Co2CrSe4 (P-42m)

This crystal was derived from Cu2CrS4 (P-42m; itself a constructed crystal) by replacing Cu by Co, then replacing S by Se.

The geometry is from rVV10 (our DFT code, 420 eV cutoff) under symmetry constraints.

Computing times, on virtual CPUs of a shared AMD EPYC server
Method | k-points | One run
rVV10 (our DFT code) | 7×7×7 | 1.9 min on 1 CPU
r2SCAN+rVV10 (our DFT code) | 7×7×7 | 64 s on 2 CPUs
HSE06 (VASP) | 6×6×6 | not given
PBEsol+DMFT (w2dynamics) | 6×6×6 | not given
One run is the wall time to compute the 7-atom cell from scratch, at fixed geometry with those k-points, plus any analysis of its bands, orbitals and charges, which differs between methods. HSE06 (VASP) takes its exact exchange from every second k-point along each axis. DMFT's k-points and times are for primitive cells, which can have fewer atoms, and one run covers its bands and all the iterations of its loop.

The density of states is a broadened average over interpolated bands, and can be 20% or more from the value at the Fermi level itself. Bulk Co2CrSe4 was computed with parallel spins. At its relaxed geometry under rVV10, the lower of two antiparallel starts ends within 15 meV per magnetic atom, so the true order is left open. The geometry comes from the rVV10 functional, which tends to make lattice constants too large, by up to about 3%.

The crystal is tetragonal (P-42m). Its primitive cell in POSCAR format:
Co2CrSe4
1.0
-5.3257 0 0
0 -5.3257 0
0 0 5.3677
Se Cr Co
4 1 2
Direct
0.2467 0.2467 0.2534
0.2467 0.7533 0.7466
0.7533 0.7533 0.2534
0.7533 0.2467 0.7466
0 0 0
0.5 0 0
0 0.5 0

Property | rVV10
Formation energy (eV/atom) | −0.249
Spin moment per atom (μB) | 0.29
Volume per atom (Å³) | 21.75
Bulk modulus (GPa) | 31
Density of states at E_F (states/eV per atom) | 0.79
Shear modulus (GPa) | 11
Highest phonon at Γ (cm⁻¹) | 361

It has no band gap in rVV10, and the states at the Fermi level are mainly Co d and Se p. The hybrid HSE06 in our DFT code has no result, as its electronic state failed the program's own checks. The hybrid HISS in our DFT code has no result, as its electronic state failed the program's own checks. Dynamical mean-field theory (PBEsol+DMFT in w2dynamics; U = 8.1 eV and J = 0.88 eV on Co d; U = 5.7 eV and J = 0.7 eV on Cr d; a static U of 3 eV on Se p) describes the paramagnet at 600 K. Such results depend on U and J, and some true Mott insulators stay metals. The paramagnet is a metal whose quasiparticles are damped, so its mass enhancement is rough. It has a mass enhancement of 2.3 and unscreened d moments of up to 1.0 μB.

At 0 K, rVV10 finds no imaginary vibration at the zone centre, though r2SCAN+rVV10 in our DFT code finds it unstable, with imaginary vibration at the zone centre (down to 282i cm⁻¹).